Relaxed structures: P42/nmc Zn3P2(001) on P-4m2 InGaAs2(001) [zincblende (100)]

1 cell of Zn3P2(001) on 4 of InGaAs2(001), with [010] along [010]; the film is strained by +3.3% and +3.3% in the plane and −3.1% along its normal. The learned potential PET-MAD placed the film on the substrate, for up to three pairs of terminations. DFT then relaxed up to 6 Å on each side of the interface, with the rest of the substrate held and the rest of the film rigid, and the same atoms of each slab alone.

The interface (32 As, 16 Ga, 16 In, 32 P and 48 Zn atoms), relaxed in r2SCAN+rVV10:
144
Lattice="0 8.2574 0 -8.2574 0 0 0 0 60.48" pbc="T T F"
As -2.068 0.227 7.287
Ga -6.193 2.06 7.256
As -2.066 3.893 7.288
As -6.197 4.356 7.287
Ga -2.064 6.188 7.256
As -6.195 8.022 7.288
In -4.131 4.124 8.975
In -0.003 4.122 8.978
In -4.131 8.251 8.978
In -0.003 8.253 8.975
As -4.124 2.06 10.596
As -0.003 2.058 10.596
As -8.253 6.189 10.596
As -4.132 6.186 10.596
Ga -6.193 2.064 11.949
Ga -2.064 2.064 11.949
Ga -6.193 6.193 11.949
Ga -2.064 6.193 11.949
As -6.193 0 13.312
As -2.064 0 13.312
As -6.193 4.129 13.312
As -2.064 4.129 13.312
In -4.129 0 14.914
In 0 0 14.914
In -4.129 4.129 14.914
In 0 4.129 14.914
As -4.129 2.064 16.516
As 0 2.064 16.516
As -4.129 6.193 16.516
As 0 6.193 16.516
Ga -6.193 2.064 17.879
Ga -2.064 2.064 17.879
Ga -6.193 6.193 17.879
Ga -2.064 6.193 17.879
As -6.193 0 19.241
As -2.064 0 19.241
As -6.193 4.129 19.241
As -2.064 4.129 19.241
In -4.129 0 20.843
In 0 0 20.843
In -4.129 4.129 20.843
In 0 4.129 20.843
As -4.129 2.064 22.445
As 0 2.064 22.445
As -4.129 6.193 22.445
As 0 6.193 22.445
Ga -6.193 2.064 23.808
Ga -2.064 2.064 23.808
Ga -6.193 6.193 23.808
Ga -2.064 6.193 23.808
As -2.082 8.252 25.15
As -6.213 4.143 25.194
As -2.079 4.133 25.157
As -6.212 8.243 25.189
In -0.043 4.226 26.792
In -4.129 4.303 26.777
In -4.129 8.077 26.769
In -0.046 8.164 26.777
As -4.438 2.056 28.227
As -8.206 2.059 28.316
As -8.236 6.204 28.507
As -3.649 6.195 28.506
Ga -2.21 2.048 28.746
Ga -5.892 6.182 29.353
Zn -6.31 2.036 29.962
P -6.212 4.215 30.805
P -6.204 8.144 30.876
Zn -7.966 6.226 31.031
Zn -4.554 4.156 32.392
Zn -7.819 4.046 32.469
Zn -7.744 0.058 32.627
Zn -4.603 8.175 32.553
P -4.098 2.076 33.419
P -0.073 2.086 33.55
P -4.079 6.125 33.532
P -0.119 6.176 33.478
Zn -2.143 1.638 34.625
Zn -6.149 1.758 34.631
Zn -6.188 6.376 34.64
Zn -2.116 6.462 34.735
Zn -4.083 4.009 35.145
Zn -0.029 3.837 35.32
P -6.171 4.132 36.195
P -6.21 8.221 36.196
P -2.079 4.128 36.306
P -2.076 8.248 36.305
Zn -8.243 8.246 37.352
Zn -4.166 8.246 37.35
Zn -6.203 2.334 37.728
Zn -6.204 5.902 37.729
Zn -2.074 2.334 37.837
Zn -2.075 5.902 37.839
P -8.231 2.018 38.985
P -4.174 2.017 38.983
P -8.232 6.218 38.985
P -4.175 6.219 38.984
Zn -3.859 4.118 40.129
Zn -0.29 4.117 40.132
Zn -3.858 8.247 40.24
Zn -0.29 8.247 40.241
Zn -6.202 2.028 40.616
Zn -6.203 6.208 40.618
P -6.203 4.119 41.663
P -2.075 4.119 41.686
P -6.204 8.248 41.757
P -2.075 8.247 41.781
Zn -2.076 2.079 42.825
Zn -2.075 6.157 42.827
Zn -7.987 4.118 43.203
Zn -4.419 4.118 43.203
Zn -7.987 8.246 43.314
Zn -4.42 8.246 43.313
P -4.104 2.089 44.459
P -0.047 2.09 44.459
P -4.102 6.147 44.46
P -0.046 6.147 44.459
Zn -6.205 1.774 45.606
Zn -6.203 6.461 45.607
Zn -2.075 1.774 45.715
Zn -2.074 6.462 45.717
Zn -4.114 4.115 46.091
Zn -0.037 4.116 46.091
P -6.204 4.119 47.138
P -2.075 4.119 47.231
P -6.205 8.247 47.162
P -2.076 8.248 47.256
Zn -8.239 8.237 48.236
Zn -4.17 8.227 48.236
Zn -2.076 2.272 48.744
Zn -6.203 2.36 48.742
Zn -6.199 5.867 48.755
Zn -2.07 5.958 48.752
P -8.231 1.991 49.93
P -4.175 1.993 49.93
P -8.228 6.24 49.939
P -4.169 6.251 49.94
Zn -3.755 4.118 50.761
Zn -0.404 4.113 50.768
Zn -0.405 8.247 51.042
Zn -3.734 8.256 51.047
P -2.084 4.125 52.465
P -2.064 8.254 52.71
Zn -2.111 2.1 53.268
Zn -2.11 6.149 53.267

The strained slab of P42/nmc Zn3P2(001) alone (32 P and 48 Zn atoms), relaxed in r2SCAN+rVV10:
80
Lattice="0 8.2574 0 -8.2574 0 0 0 0 35.84" pbc="T T F"
P -6.231 4.197 6.569
Zn -6.757 2.04 6.726
P -6.186 8.156 6.772
Zn -7.224 6.167 7.219
Zn -4.656 4.107 8.311
Zn -7.785 3.977 8.43
Zn -4.655 0.012 8.556
Zn -7.696 0.095 8.652
P -4.106 6.128 9.416
P -4.147 2.116 9.464
P -0.036 6.147 9.486
P -0.108 2.087 9.609
Zn -6.152 6.436 10.645
Zn -2.121 6.595 10.584
Zn -2.189 1.79 10.723
Zn -6.186 1.863 10.703
Zn -4.086 4.244 11.138
Zn -0.025 4.145 11.227
P -6.171 4.129 12.19
P -6.21 8.241 12.194
P -2.073 4.125 12.285
P -2.082 8.245 12.286
Zn -8.249 8.243 13.333
Zn -4.172 8.242 13.331
Zn -6.209 2.33 13.708
Zn -6.21 5.899 13.709
Zn -2.08 2.331 13.818
Zn -2.081 5.898 13.819
P -8.237 2.014 14.965
P -4.18 2.014 14.964
P -8.238 6.215 14.965
P -4.181 6.215 14.964
Zn -3.865 4.114 16.11
Zn -0.296 4.114 16.112
Zn -3.864 8.243 16.22
Zn -0.296 8.244 16.222
Zn -6.208 2.025 16.596
Zn -6.209 6.205 16.598
P -6.209 4.115 17.643
P -2.081 4.115 17.667
P -6.21 8.244 17.737
P -2.081 8.244 17.761
Zn -2.082 2.076 18.805
Zn -2.082 6.153 18.807
Zn -7.993 4.115 19.184
Zn -4.425 4.115 19.184
Zn -7.993 8.243 19.294
Zn -4.426 8.242 19.293
P -4.11 2.086 20.439
P -0.053 2.086 20.439
P -4.108 6.144 20.44
P -0.052 6.143 20.44
Zn -6.211 1.771 21.586
Zn -6.209 6.458 21.587
Zn -2.081 1.771 21.696
Zn -2.08 6.458 21.697
Zn -4.12 4.112 22.071
Zn -0.043 4.113 22.072
P -6.21 4.116 23.119
P -6.211 8.244 23.142
P -2.081 4.116 23.212
P -2.082 8.245 23.236
Zn -8.245 8.233 24.216
Zn -4.176 8.224 24.216
Zn -2.082 2.269 24.724
Zn -6.209 2.357 24.722
Zn -6.205 5.864 24.735
Zn -2.076 5.954 24.733
P -8.237 1.988 25.911
P -4.181 1.99 25.911
P -8.234 6.237 25.92
P -4.175 6.247 25.92
Zn -3.761 4.115 26.741
Zn -0.41 4.11 26.749
Zn -0.41 8.244 27.022
Zn -3.74 8.253 27.027
P -2.09 4.121 28.445
P -2.07 8.251 28.691
Zn -2.117 2.097 29.248
Zn -2.116 6.145 29.247

The interface (32 As, 16 Ga, 16 In, 32 P and 48 Zn atoms), relaxed in r2SCAN+rVV10:
144
Lattice="0 8.2574 0 -8.2574 0 0 0 0 60.48" pbc="T T F"
In 0 0.005 7.269
In -4.129 4.133 7.269
As -4.127 1.664 7.521
As 0.001 2.473 7.519
As -8.255 5.793 7.521
As -4.128 6.602 7.519
Ga -6.194 2.063 8.97
Ga -2.065 2.064 8.97
Ga -6.193 6.193 8.97
Ga -2.065 6.191 8.97
As -6.18 4.128 10.366
As -2.076 4.127 10.368
As -6.205 8.255 10.368
As -2.051 8.256 10.366
In -4.129 0 11.964
In 0 0 11.964
In -4.129 4.129 11.964
In 0 4.129 11.964
As -4.129 2.064 13.566
As 0 2.064 13.566
As -4.129 6.193 13.566
As 0 6.193 13.566
Ga -6.193 2.064 14.929
Ga -2.064 2.064 14.929
Ga -6.193 6.193 14.929
Ga -2.064 6.193 14.929
As -6.193 0 16.292
As -2.064 0 16.292
As -6.193 4.129 16.292
As -2.064 4.129 16.292
In -4.129 0 17.893
In 0 0 17.893
In -4.129 4.129 17.893
In 0 4.129 17.893
As -4.129 2.064 19.495
As 0 2.064 19.495
As -4.129 6.193 19.495
As 0 6.193 19.495
Ga -6.193 2.064 20.858
Ga -2.064 2.064 20.858
Ga -6.193 6.193 20.858
Ga -2.064 6.193 20.858
As -6.193 0 22.221
As -2.064 0 22.221
As -6.193 4.129 22.221
As -2.064 4.129 22.221
In -4.129 0 23.823
In 0 0 23.823
In -4.129 4.129 23.823
In 0 4.129 23.823
As -4.122 2.058 25.401
As -4.127 6.202 25.392
As -0.015 6.175 25.449
As -0.014 2.085 25.455
Ga -6.166 2.2 26.793
Ga -2.102 2.167 26.83
Ga -6.168 6.068 26.786
Ga -2.107 6.106 26.815
As -6.558 0 28.08
As -1.873 0.001 28.077
As -5.616 4.14 28.229
As -2.207 4.148 28.343
In -4.223 8.25 28.948
In -7.951 4.136 29.191
Zn -0.14 8.244 29.799
P -0.142 2.096 30.787
Zn -1.804 4.186 30.946
P -0.14 6.171 30.86
Zn -1.76 1.983 32.421
Zn -6.749 2.096 32.377
Zn -6.797 6.2 32.536
Zn -1.687 6.333 32.585
P -6.268 0.056 33.434
P -2.282 4.154 33.405
P -6.263 4.108 33.458
P -2.272 0.067 33.565
Zn -0.11 4.41 34.574
Zn -4.289 4.535 34.623
Zn -0.077 8.05 34.635
Zn -4.329 7.968 34.683
Zn -6.257 2.165 35.128
Zn -2.207 1.983 35.236
P -0.093 2.111 36.166
P -0.132 6.205 36.166
P -4.25 2.106 36.279
P -4.255 6.224 36.276
Zn -6.346 6.222 37.321
Zn -2.166 6.222 37.323
Zn -0.125 0.31 37.698
Zn -0.127 3.878 37.7
Zn -4.253 0.311 37.808
Zn -4.255 3.878 37.809
P -6.355 4.195 38.954
P -2.154 4.195 38.955
P -6.353 8.251 38.954
P -2.153 8.251 38.955
Zn -6.038 2.094 40.1
Zn -2.469 2.094 40.103
Zn -6.038 6.223 40.21
Zn -2.469 6.223 40.212
Zn -0.124 0.005 40.587
Zn -0.126 4.185 40.588
P -0.125 2.095 41.634
P -4.255 2.095 41.657
P -0.126 6.224 41.727
P -4.255 6.223 41.751
Zn -4.255 0.056 42.796
Zn -4.255 4.133 42.797
Zn -6.599 2.094 43.174
Zn -1.909 2.094 43.174
Zn -6.599 6.222 43.284
Zn -1.909 6.222 43.285
P -6.283 0.066 44.43
P -2.227 0.066 44.429
P -6.282 4.123 44.431
P -2.226 4.123 44.43
Zn -0.125 4.438 45.578
Zn -0.127 8.008 45.577
Zn -4.253 4.438 45.687
Zn -4.255 8.008 45.686
Zn -6.294 2.092 46.062
Zn -2.216 2.093 46.062
P -0.126 2.095 47.109
P -0.127 6.224 47.133
P -4.255 2.096 47.202
P -4.255 6.224 47.226
Zn -6.349 6.204 48.207
Zn -2.161 6.213 48.206
Zn -4.255 0.249 48.714
Zn -0.126 0.336 48.712
Zn -0.121 3.844 48.726
Zn -4.25 3.934 48.723
P -6.348 4.227 49.91
P -2.151 4.217 49.91
P -6.354 8.226 49.901
P -2.153 8.225 49.901
Zn -5.934 2.095 50.731
Zn -2.584 2.09 50.739
Zn -5.913 6.232 51.017
Zn -2.584 6.224 51.012
P -4.264 2.101 52.435
P -4.244 6.231 52.681
Zn -4.29 0.076 53.239
Zn -4.29 4.125 53.237

The interface (32 As, 16 Ga, 16 In, 32 P and 48 Zn atoms), relaxed in r2SCAN+rVV10:
144
Lattice="0 8.2574 0 -8.2574 0 0 0 0 60.48" pbc="T T F"
As -2.068 0.227 7.839
Ga -6.193 2.06 7.808
As -2.066 3.893 7.841
As -6.197 4.356 7.839
Ga -2.064 6.188 7.808
As -6.195 8.022 7.841
In -4.131 4.124 9.528
In -0.003 4.122 9.531
In -4.131 8.251 9.531
In -0.003 8.253 9.528
As -4.124 2.06 11.149
As -0.003 2.058 11.149
As -8.253 6.189 11.149
As -4.132 6.186 11.149
Ga -6.193 2.064 12.502
Ga -2.064 2.064 12.502
Ga -6.193 6.193 12.502
Ga -2.064 6.193 12.502
As -6.193 0 13.865
As -2.064 0 13.865
As -6.193 4.129 13.865
As -2.064 4.129 13.865
In -4.129 0 15.467
In 0 0 15.467
In -4.129 4.129 15.467
In 0 4.129 15.467
As -4.129 2.064 17.068
As 0 2.064 17.068
As -4.129 6.193 17.068
As 0 6.193 17.068
Ga -6.193 2.064 18.431
Ga -2.064 2.064 18.431
Ga -6.193 6.193 18.431
Ga -2.064 6.193 18.431
As -6.193 0 19.794
As -2.064 0 19.794
As -6.193 4.129 19.794
As -2.064 4.129 19.794
In -4.129 0 21.396
In 0 0 21.396
In -4.129 4.129 21.396
In 0 4.129 21.396
As -4.129 2.064 22.997
As 0 2.064 22.997
As -4.129 6.193 22.997
As 0 6.193 22.997
Ga -6.193 2.064 24.36
Ga -2.064 2.064 24.36
Ga -6.193 6.193 24.36
Ga -2.064 6.193 24.36
As -2.058 0.019 25.722
As -6.214 4.141 25.719
As -2.103 4.114 25.714
As -6.166 8.25 25.713
In -8.232 0.037 27.323
In -0.035 4.185 27.324
In -4.17 4.118 27.35
In -4.113 8.223 27.353
As -4.96 2.025 28.828
As -0.729 2.112 28.827
As -3.249 6.15 28.759
As -7.485 6.24 28.843
Ga -2.982 2.163 30.085
Ga -5.187 6.275 30.069
P -7.952 2.235 30.876
P -0.222 6.361 30.921
Zn -5.795 2.182 31.848
Zn -8.138 0.176 31.925
Zn -8.154 4.294 31.934
Zn -1.968 2.242 32.228
Zn -2.131 6.345 32.326
Zn -6.083 6.355 32.282
P -5.995 0.259 33.381
P -6.004 4.152 33.354
P -1.904 0.174 33.499
P -1.911 4.275 33.52
Zn -4.029 4.584 34.61
Zn -4.003 8.119 34.62
Zn -8.07 4.527 34.723
Zn -8.076 8.168 34.719
Zn -6.135 2.225 35.002
Zn -1.992 2.223 35.088
P -4.069 2.218 36.135
P -8.175 2.219 36.19
P -8.104 6.348 36.241
P -3.983 6.346 36.168
Zn -6.014 6.347 37.288
Zn -1.937 6.346 37.286
Zn -3.974 0.434 37.663
Zn -3.975 4.003 37.665
Zn -8.102 0.435 37.773
Zn -8.104 4.002 37.774
P -6.002 0.118 38.92
P -1.945 0.118 38.919
P -6.003 4.319 38.92
P -1.946 4.319 38.919
Zn -6.318 2.218 40.067
Zn -1.63 2.219 40.065
Zn -6.318 6.348 40.177
Zn -1.629 6.347 40.175
Zn -3.973 0.129 40.552
Zn -3.975 4.309 40.553
P -8.104 2.219 41.622
P -3.974 2.219 41.599
P -8.104 6.348 41.716
P -3.975 6.348 41.692
Zn -8.104 0.18 42.761
Zn -8.104 4.257 42.762
Zn -5.758 2.219 43.139
Zn -2.191 2.219 43.139
Zn -5.758 6.347 43.25
Zn -2.191 6.346 43.249
P -6.076 0.19 44.394
P -1.875 0.19 44.395
P -6.075 4.247 44.395
P -1.873 4.247 44.395
Zn -3.974 4.562 45.543
Zn -3.976 8.132 45.541
Zn -8.102 4.562 45.652
Zn -8.104 8.132 45.651
Zn -6.065 2.217 46.027
Zn -1.885 2.216 46.027
P -3.975 2.22 47.074
P -3.976 6.348 47.097
P -8.104 2.22 47.167
P -8.104 6.348 47.191
Zn -6.024 6.332 48.212
Zn -1.927 6.335 48.214
Zn -3.969 0.387 48.595
Zn -3.975 4.04 48.603
Zn -8.107 0.442 48.714
Zn -8.115 3.98 48.73
P -6.041 0.102 49.854
P -1.903 0.104 49.858
P -6.05 4.336 49.857
P -1.913 4.334 49.869
Zn -5.584 2.222 50.836
Zn -2.376 2.211 50.844
Zn -5.635 6.345 51.053
Zn -2.327 6.359 51.057
Zn -4.023 0.131 51.729
Zn -3.983 4.313 51.736
P -3.976 2.221 52.637
P -3.977 6.353 52.789

The strained slab of P42/nmc Zn3P2(001) alone (32 P and 48 Zn atoms), relaxed in r2SCAN+rVV10:
80
Lattice="0 8.2574 0 -8.2574 0 0 0 0 35.84" pbc="T T F"
P -8.088 2.172 6.767
Zn -7.557 4.327 6.936
P -8.137 6.466 6.97
Zn -7.112 0.2 7.431
Zn -1.38 2.26 8.531
Zn -6.559 2.39 8.648
Zn -1.384 6.348 8.775
Zn -6.644 6.268 8.865
P -1.922 0.236 9.638
P -6.054 0.216 9.706
P -1.89 4.246 9.692
P -5.984 4.278 9.836
Zn -3.942 8.063 10.743
Zn -3.878 4.549 10.896
Zn -8.167 8.15 10.924
Zn -8.137 4.519 10.983
Zn -1.937 2.112 11.361
Zn -6.072 2.209 11.447
P -3.989 2.236 12.43
P -3.978 6.389 12.41
P -8.147 2.228 12.486
P -8.108 6.372 12.509
Zn -6.019 6.37 13.556
Zn -1.941 6.37 13.554
Zn -3.978 0.458 13.931
Zn -3.98 4.026 13.933
Zn -8.106 0.458 14.041
Zn -8.108 4.026 14.043
P -6.006 0.142 15.188
P -1.949 0.141 15.187
P -6.008 4.342 15.188
P -1.95 4.343 15.187
Zn -6.322 2.242 16.335
Zn -1.634 2.242 16.333
Zn -6.322 6.371 16.445
Zn -1.634 6.371 16.443
Zn -3.977 0.152 16.82
Zn -3.979 4.333 16.821
P -8.108 2.243 17.89
P -3.979 2.243 17.867
P -8.108 6.371 17.984
P -3.979 6.372 17.96
Zn -8.108 0.204 19.029
Zn -8.108 4.281 19.03
Zn -5.763 2.242 19.407
Zn -2.195 2.242 19.407
Zn -5.762 6.37 19.518
Zn -2.195 6.37 19.517
P -6.08 0.214 20.662
P -1.879 0.213 20.663
P -6.079 4.271 20.663
P -1.878 4.271 20.664
Zn -3.978 4.585 21.811
Zn -3.98 8.155 21.81
Zn -8.107 4.586 21.92
Zn -8.108 8.156 21.919
Zn -6.069 2.24 22.295
Zn -1.889 2.24 22.295
P -3.979 2.243 23.342
P -8.108 2.243 23.435
P -3.981 6.372 23.366
P -8.108 6.372 23.459
Zn -6.028 6.356 24.48
Zn -1.931 6.358 24.482
Zn -3.973 0.411 24.863
Zn -3.979 4.064 24.872
Zn -8.111 0.465 24.983
Zn -8.119 4.004 24.999
P -6.045 0.125 26.122
P -1.907 0.127 26.126
P -6.054 4.359 26.125
P -1.917 4.358 26.137
Zn -5.588 2.246 27.104
Zn -2.38 2.234 27.112
Zn -5.639 6.368 27.321
Zn -2.331 6.382 27.326
Zn -4.027 0.154 27.997
Zn -3.987 4.336 28.004
P -3.98 2.244 28.905
P -3.981 6.376 29.057
